Relaxed surfaces of Fe3O8 (R-3m)

Miller indices refer to the conventional cell with roughly a = 6.7 Å, c = 9.5 Å. A slab's termination, or an adsorbate's site, needn't be the most stable one. Unless it was free, the lattice is the bulk crystal's, which may come from another functional.

A (01-15) slab (30 Fe and 80 O atoms, net moment 52.1 μB), relaxed in r2SCAN with the first 36 atoms held:
110
Lattice="6.5799 0 0 -0.0562 20.0123 0 0 0 22.9762" pbc="T T F"
O 0.016 2.491 10.273
O 3.278 12.497 10.273
O 1.987 6.162 10.416
O 4.586 6.157 10.421
O 1.267 16.163 10.421
O 5.249 16.168 10.416
Fe 0.008 0.59 10.604
Fe 3.27 10.596 10.604
O 1.291 5.024 10.793
O 5.273 5.029 10.788
O 1.955 15.035 10.788
O 4.553 15.03 10.793
O 3.263 8.694 10.936
O 6.525 18.7 10.936
O 2.6 2.876 11.493
O 3.986 2.881 11.484
Fe 1.634 7.882 11.488
Fe 4.924 7.882 11.488
O 0.668 12.887 11.484
O 5.862 12.882 11.493
Fe 1.606 17.888 11.488
Fe 4.896 17.888 11.488
O 0.005 7.069 12.041
O 3.267 17.075 12.041
O 1.313 0.729 12.188
O 5.295 0.734 12.183
O 1.977 10.74 12.183
O 4.575 10.735 12.188
Fe -0.002 5.168 12.372
Fe 3.259 15.174 12.372
O 1.281 9.602 12.561
O 5.262 9.607 12.555
O 1.944 19.613 12.555
O 4.542 19.608 12.561
O 6.57 3.266 12.703
O 3.252 13.273 12.703
O 5.896 18.932 7.07
O 0.027 8.642 7.173
O 2.876 19.077 7.252
Fe 1.013 18.785 7.54
Fe 4.459 18.02 7.641
O 1.908 6.588 7.817
O 3.228 8.863 7.79
O 5.201 16.336 7.778
O 4.619 6.55 7.884
Fe 1.585 8.297 7.867
Fe 4.994 8.316 7.949
O 0.676 4.129 8.119
O 5.991 4.127 8.078
O 3.919 13.991 8.074
O 2.65 14.103 8.099
O 1.077 17.119 8.175
O 1.854 1.628 8.531
O 4.623 1.709 8.632
Fe 3.189 0.277 8.719
O 5.318 11.682 8.707
Fe 3.289 5.931 8.821
O 1.072 0.439 8.888
O 1.248 11.689 8.864
Fe 6.527 15.987 8.869
O 4.727 10.597 9.042
O 3.242 4.055 9.065
O -0.038 14.125 9.081
O 1.855 10.596 9.243
O 5 0.512 9.349
Fe 1.617 3.307 9.712
Fe 4.9 3.311 9.737
Fe 1.605 13.323 9.745
Fe 4.901 13.368 9.726
O 3.963 18.129 9.653
O 0.696 8.413 9.762
O 5.87 8.471 9.79
O 2.769 18.847 9.999
O 0.442 16.929 12.977
Fe 1.662 2.441 13.231
O 2.571 7.35 13.214
O 3.978 7.293 13.186
Fe 4.947 12.452 13.239
Fe 4.947 2.396 13.25
Fe 1.651 12.456 13.264
O 5.828 17.647 13.323
O 4.848 15.251 13.627
O 1.413 5.168 13.733
O 3.306 1.638 13.895
O 5.12 5.167 13.934
O 0.026 11.709 13.911
O 2.02 4.074 14.112
O 2.196 15.325 14.088
Fe 3.264 19.789 14.107
Fe -0.022 9.832 14.155
O 4.53 4.081 14.269
O 5.224 14.054 14.344
Fe 0.079 15.487 14.257
O 1.414 14.136 14.445
O 2.135 18.656 14.801
O 0.617 1.66 14.877
O 5.929 1.773 14.902
O 2.592 11.634 14.857
O 3.857 11.637 14.898
Fe 4.854 7.448 15.027
Fe 1.683 7.467 15.109
O 5.228 9.214 15.092
O 0.04 6.901 15.186
O 1.36 9.175 15.159
O 4.591 19.44 15.198
Fe 5.332 17.756 15.335
Fe 2.198 16.991 15.436
O 0.335 16.698 15.724
O 3.241 7.122 15.803
O 3.896 16.844 15.906

A (01-15) slab (30 Fe and 80 O atoms, net moment 52 μB), relaxed in r2SCAN with the first 59 atoms held:
110
Lattice="6.5799 0 0 -0.0562 20.0123 0 0 0 22.9762" pbc="T T F"
O 5.896 18.932 5.82
O 0.027 8.642 5.923
O 2.876 19.077 6.002
Fe 1.013 18.785 6.29
Fe 4.459 18.02 6.391
O 3.228 8.863 6.54
O 5.201 16.336 6.528
O 4.619 6.55 6.634
O 1.908 6.588 6.567
Fe 1.585 8.297 6.617
Fe 4.994 8.316 6.699
O 5.991 4.127 6.828
O 3.919 13.991 6.824
O 2.65 14.103 6.849
O 0.676 4.129 6.869
O 1.077 17.119 6.925
O 1.854 1.628 7.281
O 4.623 1.709 7.382
Fe 3.189 0.277 7.469
O 5.318 11.682 7.457
O 1.072 0.439 7.638
Fe 3.289 5.931 7.571
O 1.248 11.689 7.614
Fe 6.527 15.987 7.619
O 3.242 4.055 7.815
O 4.727 10.597 7.792
O -0.038 14.125 7.831
O 1.855 10.596 7.993
O 5 0.512 8.099
O 3.963 18.129 8.403
Fe 1.617 3.307 8.462
Fe 4.9 3.311 8.487
O 0.696 8.413 8.512
O 5.87 8.471 8.54
Fe 1.605 13.323 8.495
Fe 4.901 13.368 8.476
O 2.769 18.847 8.749
O 0.016 2.491 9.023
O 3.278 12.497 9.023
O 1.987 6.162 9.166
O 4.586 6.157 9.171
O 1.267 16.163 9.171
O 5.249 16.168 9.166
Fe 0.008 0.59 9.354
Fe 3.27 10.596 9.354
O 1.291 5.024 9.543
O 5.273 5.029 9.538
O 1.955 15.035 9.538
O 4.553 15.03 9.543
O 3.263 8.694 9.686
O 6.525 18.7 9.686
O 2.6 2.876 10.243
O 3.986 2.881 10.234
Fe 1.634 7.882 10.238
Fe 4.924 7.882 10.238
O 0.668 12.887 10.234
O 5.862 12.882 10.243
Fe 1.606 17.888 10.238
Fe 4.896 17.888 10.238
O 1.489 0.747 10.682
O 0.002 7.103 10.933
O 4.611 10.751 10.88
O 3.255 17.1 10.902
O 2.099 10.71 11.047
O 4.288 19.724 10.98
O 5.394 0.655 11.088
Fe 0.064 5.152 11.13
O 1.121 9.72 11.067
Fe 3.319 15.171 11.102
O 5.308 9.628 11.197
O 1.692 19.597 11.43
O 6.545 3.206 11.474
O 3.257 13.231 11.481
O 0.402 16.927 11.684
Fe 1.631 2.383 11.92
O 2.564 7.323 11.925
O 3.982 7.302 11.92
Fe 4.906 2.339 11.951
Fe 1.652 12.442 11.994
Fe 4.963 12.452 11.987
O 5.803 17.67 12.03
O 4.856 15.246 12.398
O 3.267 1.611 12.592
O 1.408 5.08 12.557
O 0.046 11.696 12.636
O 5.086 5.095 12.653
Fe 0.004 9.795 12.748
Fe 3.202 19.728 12.694
O 2.189 15.319 12.795
O 1.992 3.953 12.895
O 4.53 4.009 13.005
Fe 0.102 15.478 12.983
O 5.245 14.046 13.108
O 1.434 14.125 13.189
O 2.135 18.626 13.518
O 0.536 1.522 13.55
O 5.883 1.782 13.659
Fe 4.858 7.482 13.745
O 1.383 9.166 13.718
O 5.272 9.247 13.738
O 3.849 11.609 13.679
O 2.596 11.683 13.681
O 4.596 19.418 13.704
Fe 1.674 7.439 13.795
O 0.024 6.896 13.966
Fe 5.332 17.759 14.024
Fe 2.214 16.972 14.165
O 0.338 16.698 14.436
O 3.239 7.163 14.513
O 3.909 16.864 14.655

A (01-15) slab with C added as an adsorbate (1 C, 30 Fe and 80 O atoms, net moment 52.2 μB), relaxed in r2SCAN with the first 59 atoms held:
111
Lattice="6.5799 0 0 -0.0562 20.0123 0 0 0 22.9762" pbc="T T F"
O 5.896 18.932 5.82
O 0.027 8.642 5.923
O 2.876 19.077 6.002
Fe 1.013 18.785 6.29
Fe 4.459 18.02 6.391
O 3.228 8.863 6.54
O 5.201 16.336 6.528
O 4.619 6.55 6.634
O 1.908 6.588 6.567
Fe 1.585 8.297 6.617
Fe 4.994 8.316 6.699
O 5.991 4.127 6.828
O 3.919 13.991 6.824
O 2.65 14.103 6.849
O 0.676 4.129 6.869
O 1.077 17.119 6.925
O 1.854 1.628 7.281
O 4.623 1.709 7.382
Fe 3.189 0.277 7.469
O 5.318 11.682 7.457
O 1.072 0.439 7.638
Fe 3.289 5.931 7.571
O 1.248 11.689 7.614
Fe 6.527 15.987 7.619
O 3.242 4.055 7.815
O 4.727 10.597 7.792
O -0.038 14.125 7.831
O 1.855 10.596 7.993
O 5 0.512 8.099
O 3.963 18.129 8.403
Fe 1.617 3.307 8.462
Fe 4.9 3.311 8.487
O 0.696 8.413 8.512
O 5.87 8.471 8.54
Fe 1.605 13.323 8.495
Fe 4.901 13.368 8.476
O 2.769 18.847 8.749
O 0.016 2.491 9.023
O 3.278 12.497 9.023
O 1.987 6.162 9.166
O 4.586 6.157 9.171
O 1.267 16.163 9.171
O 5.249 16.168 9.166
Fe 0.008 0.59 9.354
Fe 3.27 10.596 9.354
O 1.291 5.024 9.543
O 5.273 5.029 9.538
O 1.955 15.035 9.538
O 4.553 15.03 9.543
O 3.263 8.694 9.686
O 6.525 18.7 9.686
O 2.6 2.876 10.243
O 3.986 2.881 10.234
Fe 1.634 7.882 10.238
Fe 4.924 7.882 10.238
O 0.668 12.887 10.234
O 5.862 12.882 10.243
Fe 1.606 17.888 10.238
Fe 4.896 17.888 10.238
O 1.45 0.755 10.701
O -0.001 7.123 10.934
O 4.593 10.789 10.904
O 3.267 17.137 10.943
O 2.095 10.709 11.04
Fe 0.055 5.171 11.136
O 1.11 9.731 11.066
Fe 3.285 15.178 11.107
O 4.277 19.672 11.057
O 5.427 0.57 11.219
O 5.306 9.677 11.192
O 6.53 3.243 11.441
O 3.283 13.26 11.484
O 1.576 19.592 11.487
O 0.523 16.937 11.738
Fe 1.599 2.424 11.946
O 2.556 7.332 11.923
O 3.973 7.363 11.932
Fe 4.891 2.366 11.977
Fe 1.68 12.439 12.01
Fe 5.007 12.57 12.024
O 5.997 17.813 12.029
O 4.729 15.557 12.45
O 3.226 1.656 12.626
O 1.363 5.118 12.585
O 5.053 5.135 12.6
Fe -0.016 9.829 12.749
O 0.051 11.733 12.654
O 1.928 3.985 12.949
O 2.212 15.19 12.891
Fe 3.229 19.788 12.876
O 4.468 4.067 12.95
O 5.348 14.346 12.96
Fe 0.163 19.416 13.093
O 1.464 13.991 13.222
Fe 0.319 15.561 13.16
O 0.414 1.353 13.313
O 5.761 1.893 13.563
O 1.354 9.181 13.708
O 5.251 9.297 13.74
O 2.694 11.621 13.652
O 3.945 11.764 13.712
Fe 4.784 17.22 13.724
O 4.803 19.08 13.718
Fe 1.64 7.451 13.788
Fe 4.829 7.529 13.761
O 1.806 18.985 13.83
O -0.016 6.929 13.981
O 3.206 7.195 14.514
O 6.236 16.559 14.498
C 3.134 16.8 15.055
O 2.43 16.562 15.895

A (01-15) slab with C added as an adsorbate (1 C, 30 Fe and 80 O atoms, net moment 53.3 μB), relaxed in r2SCAN with the first 59 atoms held:
111
Lattice="6.5799 0 0 -0.0562 20.0123 0 0 0 22.9762" pbc="T T F"
O 5.896 18.932 5.82
O 0.027 8.642 5.923
O 2.876 19.077 6.002
Fe 1.013 18.785 6.29
Fe 4.459 18.02 6.391
O 3.228 8.863 6.54
O 5.201 16.336 6.528
O 4.619 6.55 6.634
O 1.908 6.588 6.567
Fe 1.585 8.297 6.617
Fe 4.994 8.316 6.699
O 5.991 4.127 6.828
O 3.919 13.991 6.824
O 2.65 14.103 6.849
O 0.676 4.129 6.869
O 1.077 17.119 6.925
O 1.854 1.628 7.281
O 4.623 1.709 7.382
Fe 3.189 0.277 7.469
O 5.318 11.682 7.457
O 1.072 0.439 7.638
Fe 3.289 5.931 7.571
O 1.248 11.689 7.614
Fe 6.527 15.987 7.619
O 3.242 4.055 7.815
O 4.727 10.597 7.792
O -0.038 14.125 7.831
O 1.855 10.596 7.993
O 5 0.512 8.099
O 3.963 18.129 8.403
Fe 1.617 3.307 8.462
Fe 4.9 3.311 8.487
O 0.696 8.413 8.512
O 5.87 8.471 8.54
Fe 1.605 13.323 8.495
Fe 4.901 13.368 8.476
O 2.769 18.847 8.749
O 0.016 2.491 9.023
O 3.278 12.497 9.023
O 1.987 6.162 9.166
O 4.586 6.157 9.171
O 1.267 16.163 9.171
O 5.249 16.168 9.166
Fe 0.008 0.59 9.354
Fe 3.27 10.596 9.354
O 1.291 5.024 9.543
O 5.273 5.029 9.538
O 1.955 15.035 9.538
O 4.553 15.03 9.543
O 3.263 8.694 9.686
O 6.525 18.7 9.686
O 2.6 2.876 10.243
O 3.986 2.881 10.234
Fe 1.634 7.882 10.238
Fe 4.924 7.882 10.238
O 0.668 12.887 10.234
O 5.862 12.882 10.243
Fe 1.606 17.888 10.238
Fe 4.896 17.888 10.238
O 1.41 0.754 10.753
O 0.007 7.126 10.949
O 4.606 10.762 10.897
O 3.247 17.102 10.872
O 4.293 19.731 10.944
O 5.392 0.683 11.026
O 2.1 10.711 11.032
Fe 0.04 5.176 11.124
O 1.12 9.727 11.062
Fe 3.329 15.16 11.06
O 5.322 9.648 11.178
O 6.55 3.256 11.494
O 3.291 13.254 11.486
O 1.531 19.564 11.497
O 2.573 7.201 11.821
O 0.375 17.048 11.751
O 3.96 7.392 11.919
Fe 4.954 2.368 11.962
Fe 1.664 2.518 12.018
Fe 1.686 12.424 12.006
Fe 5.004 12.481 12.027
O 5.749 17.761 12.105
O 4.843 15.412 12.54
Fe 3.14 19.828 12.477
O 4.983 5.113 12.57
O 3.319 1.658 12.651
O 1.256 5.241 12.73
Fe 0.008 9.748 12.746
O 0.072 11.687 12.654
O 2.227 15.334 12.765
Fe 0.194 15.464 12.901
O 4.533 4.01 12.999
O 1.965 4.136 13.026
O 5.295 14.144 13.131
O 1.516 14.123 13.215
O 0.623 1.476 13.528
O 5.915 1.549 13.584
O 1.314 8.945 13.612
O 3.211 18.364 13.553
Fe 1.487 7.151 13.679
O 5.246 9.274 13.722
O 2.634 11.638 13.654
O 3.896 11.663 13.685
Fe 4.709 7.523 13.798
Fe 5.026 17.243 14.019
O 6.374 6.833 14.082
Fe 2.271 16.862 14.197
O 3.075 7.038 14.434
O 0.38 16.656 14.394
O 3.784 16.432 15.067
C 5.59 18.916 15.344
O 5.921 19.603 16.166

A (01-15) slab with O added as an adsorbate (30 Fe and 81 O atoms, net moment 50.5 μB), relaxed in r2SCAN with the first 59 atoms held:
111
Lattice="6.5799 0 0 -0.0562 20.0123 0 0 0 22.9762" pbc="T T F"
O 5.896 18.932 5.82
O 0.027 8.642 5.923
O 2.876 19.077 6.002
Fe 1.013 18.785 6.29
Fe 4.459 18.02 6.391
O 3.228 8.863 6.54
O 5.201 16.336 6.528
O 4.619 6.55 6.634
O 1.908 6.588 6.567
Fe 1.585 8.297 6.617
Fe 4.994 8.316 6.699
O 5.991 4.127 6.828
O 3.919 13.991 6.824
O 2.65 14.103 6.849
O 0.676 4.129 6.869
O 1.077 17.119 6.925
O 1.854 1.628 7.281
O 4.623 1.709 7.382
Fe 3.189 0.277 7.469
O 5.318 11.682 7.457
O 1.072 0.439 7.638
Fe 3.289 5.931 7.571
O 1.248 11.689 7.614
Fe 6.527 15.987 7.619
O 3.242 4.055 7.815
O 4.727 10.597 7.792
O -0.038 14.125 7.831
O 1.855 10.596 7.993
O 5 0.512 8.099
O 3.963 18.129 8.403
Fe 1.617 3.307 8.462
Fe 4.9 3.311 8.487
O 0.696 8.413 8.512
O 5.87 8.471 8.54
Fe 1.605 13.323 8.495
Fe 4.901 13.368 8.476
O 2.769 18.847 8.749
O 0.016 2.491 9.023
O 3.278 12.497 9.023
O 1.987 6.162 9.166
O 4.586 6.157 9.171
O 1.267 16.163 9.171
O 5.249 16.168 9.166
Fe 0.008 0.59 9.354
Fe 3.27 10.596 9.354
O 1.291 5.024 9.543
O 5.273 5.029 9.538
O 1.955 15.035 9.538
O 4.553 15.03 9.543
O 3.263 8.694 9.686
O 6.525 18.7 9.686
O 2.6 2.876 10.243
O 3.986 2.881 10.234
Fe 1.634 7.882 10.238
Fe 4.924 7.882 10.238
O 0.668 12.887 10.234
O 5.862 12.882 10.243
Fe 1.606 17.888 10.238
Fe 4.896 17.888 10.238
O 1.521 0.739 10.682
O 0 7.112 10.925
O 4.558 10.809 10.918
O 3.276 17.132 10.933
O 4.325 19.731 10.982
O 5.428 0.67 11.086
Fe 0.069 5.159 11.137
O 1.103 9.746 11.076
O 2.069 10.737 11.057
Fe 3.231 15.191 11.124
O 5.308 9.713 11.181
O 1.728 19.598 11.431
O 6.559 3.217 11.478
O 3.119 13.238 11.46
O 0.704 17.024 11.776
Fe 1.648 2.385 11.932
O 3.981 7.359 11.941
O 5.877 17.256 11.903
Fe 4.912 2.371 11.953
O 2.557 7.384 11.953
Fe 1.554 12.531 12.008
Fe 4.904 12.63 12.033
O 4.994 14.736 12.036
O 1.421 5.094 12.542
O 3.295 1.614 12.598
O 5.109 5.132 12.649
O -0.022 11.791 12.636
Fe -0.025 9.884 12.73
Fe 3.268 19.716 12.663
O 2 3.972 12.893
O 1.202 14.472 12.928
O 2.345 15.346 12.945
O 4.541 4.048 12.999
Fe 6.28 15.69 13.14
O 5.003 14.172 13.41
O 0.533 1.522 13.561
O 4.772 19.286 13.59
O 5.881 1.777 13.662
O 1.355 9.301 13.721
O 5.252 9.354 13.73
O 3.727 11.748 13.681
O 2.476 11.892 13.685
O 2.199 18.836 13.703
Fe 1.679 7.58 13.811
Fe 4.86 7.578 13.75
O 0.039 7.003 13.937
Fe 2.103 17.079 13.939
O 3.959 16.873 14.394
O 3.24 7.299 14.532
O 0.296 16.862 14.479
Fe 5.233 17.974 14.606
O 5.385 18.474 16.091

A (01-15) slab (30 Fe and 80 O atoms, net moment 52.4 μB), relaxed in r2SCAN with the first 59 atoms held:
110
Lattice="6.5799 0 0 -0.0562 20.0123 0 0 0 22.9762" pbc="T T F"
O 5.896 18.932 5.82
O 0.027 8.642 5.923
O 2.876 19.077 6.002
Fe 1.013 18.785 6.29
Fe 4.459 18.02 6.391
O 3.228 8.863 6.54
O 5.201 16.336 6.528
O 4.619 6.55 6.634
O 1.908 6.588 6.567
Fe 1.585 8.297 6.617
Fe 4.994 8.316 6.699
O 5.991 4.127 6.828
O 3.919 13.991 6.824
O 2.65 14.103 6.849
O 0.676 4.129 6.869
O 1.077 17.119 6.925
O 1.854 1.628 7.281
O 4.623 1.709 7.382
Fe 3.189 0.277 7.469
O 5.318 11.682 7.457
O 1.072 0.439 7.638
Fe 3.289 5.931 7.571
O 1.248 11.689 7.614
Fe 6.527 15.987 7.619
O 3.242 4.055 7.815
O 4.727 10.597 7.792
O -0.038 14.125 7.831
O 1.855 10.596 7.993
O 5 0.512 8.099
O 3.963 18.129 8.403
Fe 1.617 3.307 8.462
Fe 4.9 3.311 8.487
O 0.696 8.413 8.512
O 5.87 8.471 8.54
Fe 1.605 13.323 8.495
Fe 4.901 13.368 8.476
O 2.769 18.847 8.749
O 0.016 2.491 9.023
O 3.278 12.497 9.023
O 1.987 6.162 9.166
O 4.586 6.157 9.171
O 1.267 16.163 9.171
O 5.249 16.168 9.166
Fe 0.008 0.59 9.354
Fe 3.27 10.596 9.354
O 1.291 5.024 9.543
O 5.273 5.029 9.538
O 1.955 15.035 9.538
O 4.553 15.03 9.543
O 3.263 8.694 9.686
O 6.525 18.7 9.686
O 2.6 2.876 10.243
O 3.986 2.881 10.234
Fe 1.634 7.882 10.238
Fe 4.924 7.882 10.238
O 0.668 12.887 10.234
O 5.862 12.882 10.243
Fe 1.606 17.888 10.238
Fe 4.896 17.888 10.238
O 1.501 0.744 10.683
O 0.001 7.114 10.929
O 4.586 10.806 10.908
O 3.267 17.114 10.909
O 4.32 19.713 10.995
O 5.413 0.666 11.085
Fe 0.064 5.163 11.13
O 1.108 9.734 11.073
O 2.091 10.717 11.058
Fe 3.28 15.173 11.107
O 5.306 9.701 11.19
O 1.707 19.598 11.442
O 6.545 3.226 11.466
O 3.186 13.215 11.453
O 0.549 16.902 11.753
Fe 1.631 2.394 11.916
O 2.563 7.37 11.947
O 3.984 7.352 11.935
Fe 4.911 2.363 11.953
Fe 1.614 12.478 11.99
Fe 4.953 12.63 12.033
O 5.82 17.442 12.039
O 5.064 14.787 12.059
O 1.411 5.098 12.544
O 3.273 1.64 12.587
O 0.021 11.769 12.636
O 5.103 5.135 12.657
Fe -0.009 9.867 12.738
Fe 3.233 19.763 12.692
O 1.992 3.972 12.883
O 2.405 15.297 12.906
O 4.525 4.054 12.997
O 1.336 14.326 12.991
Fe 6.478 15.548 13.164
O 5.071 14.152 13.4
O 0.543 1.565 13.559
O 2.182 18.72 13.597
O 5.896 1.851 13.671
Fe 4.87 7.547 13.749
O 1.368 9.27 13.721
O 5.266 9.323 13.73
O 3.798 11.716 13.69
O 2.545 11.818 13.685
O 4.666 19.517 13.679
Fe 1.688 7.546 13.809
O 0.046 6.976 13.956
Fe 2.308 16.996 14.046
Fe 5.47 17.917 14.025
O 4.057 16.889 14.432
O 3.25 7.264 14.529
O 0.441 16.801 14.475

A (10-14) slab (15 Fe and 40 O atoms, net moment 21.4 μB), relaxed in r2SCAN:
55
Lattice="6.5973 0 0 0 8.1999 0 0 0 24.8941" pbc="T T F"
O 3.357 3.011 7.14
O 0.695 0.26 7.769
O 6.02 0.26 7.769
O 2.625 6.254 7.812
O 4.088 6.254 7.81
Fe 3.357 4.471 8.164
Fe 3.355 1.808 8.425
O 3.357 0.113 9.066
O 0.058 6.257 9.218
Fe 1.661 7.337 9.246
Fe 5.052 7.338 9.245
O 1.773 4.021 9.294
O 4.943 4.022 9.292
O 1.972 2.616 9.528
O 4.735 2.619 9.531
Fe 0.058 4.657 10.23
O 0.749 0.508 10.481
O 5.966 0.51 10.48
O 2.135 6.603 11.034
O 4.58 6.605 11.033
O 0.058 3.047 11.262
O 3.357 1.046 11.518
Fe 1.691 2.037 11.451
Fe 5.024 2.037 11.452
O 1.273 5.683 11.605
O 5.442 5.684 11.604
O 2.659 3.514 12.447
O 4.055 3.514 12.447
Fe 3.357 7.614 12.447
O 1.273 1.345 13.29
O 5.442 1.344 13.29
Fe 1.691 4.991 13.443
Fe 5.024 4.991 13.442
O 3.357 5.982 13.376
O 0.058 3.981 13.633
O 2.135 0.424 13.861
O 4.58 0.423 13.861
O 0.749 6.52 14.413
O 5.966 6.518 14.415
Fe 0.058 2.371 14.665
O 1.972 4.412 15.366
O 4.735 4.409 15.363
O 1.773 3.006 15.6
O 4.943 3.006 15.602
Fe 1.661 7.891 15.648
Fe 5.052 7.89 15.649
O 0.058 0.771 15.676
O 3.357 6.914 15.828
Fe 3.355 5.22 16.469
Fe 3.357 2.557 16.73
O 2.625 0.774 17.082
O 4.088 0.774 17.084
O 0.695 6.768 17.125
O 6.02 6.768 17.125
O 3.357 4.017 17.754

A (12-32) slab (18 Fe and 48 O atoms, net moment 32.9 μB), relaxed in r2SCAN with the first 25 atoms held:
66
Lattice="7.2669 0 0 0.658 8.1906 0 0 0 25.7285" pbc="T T F"
O 4.291 2.324 10.839
O 3.115 5.616 10.792
O 1.737 3.279 10.98
O 6.749 5.061 11.2
Fe 2.475 1.548 11.41
Fe 6.108 1.548 11.41
O 6.126 6.226 11.621
O 3.87 8.008 11.841
O 0.658 0.772 11.981
O 2.492 5.671 12.029
Fe 0.987 4.315 12.388
O 6.749 2.959 12.747
O 1.316 7.858 12.794
O 5.371 0.622 12.935
O 3.115 2.404 13.154
Fe 3.133 7.082 13.365
Fe 6.766 7.082 13.365
O 2.492 3.569 13.576
O 7.504 5.351 13.796
O 4.949 6.305 13.936
O 6.126 3.014 13.984
Fe 4.62 1.658 14.343
O 3.115 0.302 14.701
O 4.949 5.201 14.749
O 2.395 6.156 14.889
O 6.611 2.418 7.168
O 6.049 3.517 7.463
O 0.584 5.746 7.507
O 0.283 0.023 7.849
O 3.105 5.427 8.043
Fe 2.086 6.783 8.051
O 1.687 3.075 8.2
Fe 6.594 7.145 8.343
Fe 0.632 1.74 8.483
O 5.039 0.567 8.71
O 0.641 5.555 8.963
O 5.332 5.896 9.075
O 3.186 7.804 9.097
Fe 2.509 4.142 9.421
O 2.058 0.884 9.502
Fe 6.063 4.206 9.537
O 4.308 3.319 9.85
O 6.822 2.453 9.875
O 5.417 0.074 10.006
Fe 4.581 6.899 10.509
Fe 3.073 4.428 15.245
Fe 6.679 4.45 15.186
O 7.296 7.675 15.302
O 5.909 0.656 15.73
O 3.823 2.704 15.781
O 1.189 3.976 15.86
O 1.104 2.579 16.049
O 3.736 8.089 16.073
Fe 1.886 7.159 16.383
O 6.072 3.586 16.711
Fe 2.528 1.571 16.95
Fe 6.834 1.775 17.008
O 3.562 5.069 17.121
O 0.901 0.526 17.396
Fe 4.457 3.445 17.695
O 2.573 5.903 17.659
O 7.026 6.268 17.844
O 6.093 6.995 18.093
O 3.195 2.401 18.374
O 5.848 2.287 18.73
O 5.548 1.326 19.542

A (10-11) slab (18 Fe and 48 O atoms, net moment 20.1 μB), relaxed in r2SCAN:
66
Lattice="4.9075 0 0 0.9458 9.7692 0 0 0 28.7018" pbc="T T F"
O 2.36 0.956 7.844
O 1.478 1.829 7.759
O 3.096 5.575 7.775
O 1.068 7.488 7.974
Fe 1.379 5.727 8.06
O 5.271 4.42 8.809
O 5.57 9.622 9.24
O 2.932 3.383 9.415
O 3.332 8.452 9.438
Fe 3.668 5.42 9.483
Fe 1.275 7.97 9.631
O 3.864 2.377 9.679
Fe 0.963 2.873 9.667
Fe 3.078 0.499 9.759
O 4.174 7.47 9.953
O 1.795 6.202 10.105
O 1.486 1.19 10.334
O 4.156 5.279 11.411
O 1.286 3.559 11.487
O 1.711 8.455 11.461
O 3.653 0.435 11.595
Fe 1.241 5.577 11.945
Fe 0.787 0.706 12.067
O 3.278 5.859 12.353
O 1.226 7.553 12.43
O 2.796 1.011 12.548
O 0.715 2.694 12.458
O 0.657 5.042 13.654
O 0.184 0.156 13.754
O 3.204 3.786 14.088
O 3.677 8.694 14.14
Fe 3.889 5.763 14.258
Fe 3.44 0.891 14.444
Fe 1.211 3.327 14.351
Fe 1.684 8.211 14.351
O 4.125 2.867 14.614
O 4.597 7.729 14.561
O 2.238 6.497 14.948
O 1.764 1.612 15.047
O 1.706 3.96 16.244
O 4.533 5.642 16.154
O 4.051 0.794 16.349
O 2.141 8.87 16.271
Fe 1.634 5.948 16.635
Fe 1.18 1.077 16.757
O 3.676 6.219 17.106
O 1.136 3.094 17.215
O 1.656 7.968 17.241
O 3.173 1.375 17.291
O 0.935 5.464 18.368
O 0.627 0.451 18.597
O 4.101 8.953 18.749
Fe 4.251 6.155 18.942
Fe 1.458 3.781 19.035
O 3.465 4.277 19.023
Fe 2.093 8.453 19.071
Fe 3.661 1.234 19.218
O 4.397 3.271 19.287
O 4.943 7.971 19.264
O 2.705 6.801 19.462
O 2.058 2.234 19.893
Fe 1.043 0.927 20.642
O 2.299 8.935 20.728
O 4.233 1.079 20.926
O 0.944 4.825 20.942
O 4.97 5.698 20.858

A (0001) slab (12 Fe and 32 O atoms, net moment 19.9 μB), relaxed in r2SCAN with the first 16 atoms held:
44
Lattice="6.5799 0 0 -3.2725 5.7084 0 0 0 26.538" pbc="T T F"
O 0.023 3.799 11.446
Fe 3.288 0.001 11.72
Fe 1.652 2.855 11.72
Fe 4.942 2.855 11.72
O 3.281 1.911 11.994
O -0.689 1.908 13.265
O 0.697 1.9 13.272
O -1.976 4.165 13.269
O 2.006 4.159 13.272
O -1.289 5.351 13.269
O 1.31 5.358 13.265
O 3.307 1.897 14.544
Fe 1.645 0.953 14.818
Fe 4.935 0.953 14.818
Fe 3.299 3.807 14.818
O 6.564 0.009 15.092
O 4.533 3.338 7.401
O 5.125 2.142 7.612
O 0.091 0.004 8.239
O 0.214 3.91 8.641
Fe -1.653 4.669 8.7
Fe -0.001 1.92 8.752
Fe 1.812 4.889 8.901
O 1.576 1.668 9.92
O 4.454 0.572 10.058
O 4.028 3.652 10.145
O 1.877 0.311 10.228
O 5.55 1.418 10.404
O 2.69 4.063 10.408
O -1.044 2.419 16.112
O 1.863 3.553 16.24
O -0.596 5.512 16.2
O 4.021 0.194 16.429
O 4.481 3.318 16.437
O 1.575 2.201 16.554
O 0.23 0.099 17.711
Fe 0.018 1.94 17.726
Fe -1.549 4.653 17.721
Fe 1.669 4.818 17.849
O 0.051 3.816 18.241
O 5.238 1.647 18.998
O 4.636 0.482 19.155
O 2.82 3.688 19.182
O 4.078 3.863 19.322

A (02-21) slab (12 Fe and 32 O atoms, net moment 20.9 μB), relaxed in r2SCAN with the first 16 atoms held:
44
Lattice="6.5799 0 0 3.2861 6.4814 0 0 0 24.6761" pbc="T T F"
O 5.283 5.469 10.37
O 7.882 5.47 10.377
Fe 3.302 0.363 11.167
Fe 4.945 3.603 11.167
Fe 8.235 3.603 11.167
O 2.009 1.737 11.957
O 4.607 1.738 11.964
O 6.606 3.588 12.15
O 2.61 4.807 12.536
O 3.997 4.802 12.527
O 6.581 6.021 12.913
O 1.312 1.391 13.105
O 5.294 1.39 13.098
Fe 6.599 2.765 13.895
Fe 4.952 6.006 13.895
Fe 8.242 6.006 13.895
O 2.919 0.51 6.534
O 4.134 0.614 6.658
O 6.568 1.069 7.733
O 4.428 3.308 7.744
O 1.91 3.07 7.959
Fe 4.92 1.622 8.326
Fe 3.153 4.192 8.506
Fe 1.53 1.342 8.557
O 8.501 5.679 9.175
O 4.578 5.818 9.246
O 3.293 1.109 9.337
O 5.874 2.599 9.733
O 7.166 2.185 10.06
O 3.274 3.561 10.302
O 7.989 4.097 14.75
O 3.337 6.07 14.782
O 5.443 4.355 14.872
O 2.741 0.983 14.981
O 4.003 0.483 15.336
O 6.628 2.059 15.76
O 2.057 3.786 15.89
O 4.692 4.03 15.983
Fe 1.826 1.814 16.516
Fe 3.515 5.497 16.603
Fe 4.981 1.514 16.668
O 1.476 0.141 17.164
O 3.364 2.08 17.334
O 8.815 6.383 17.358
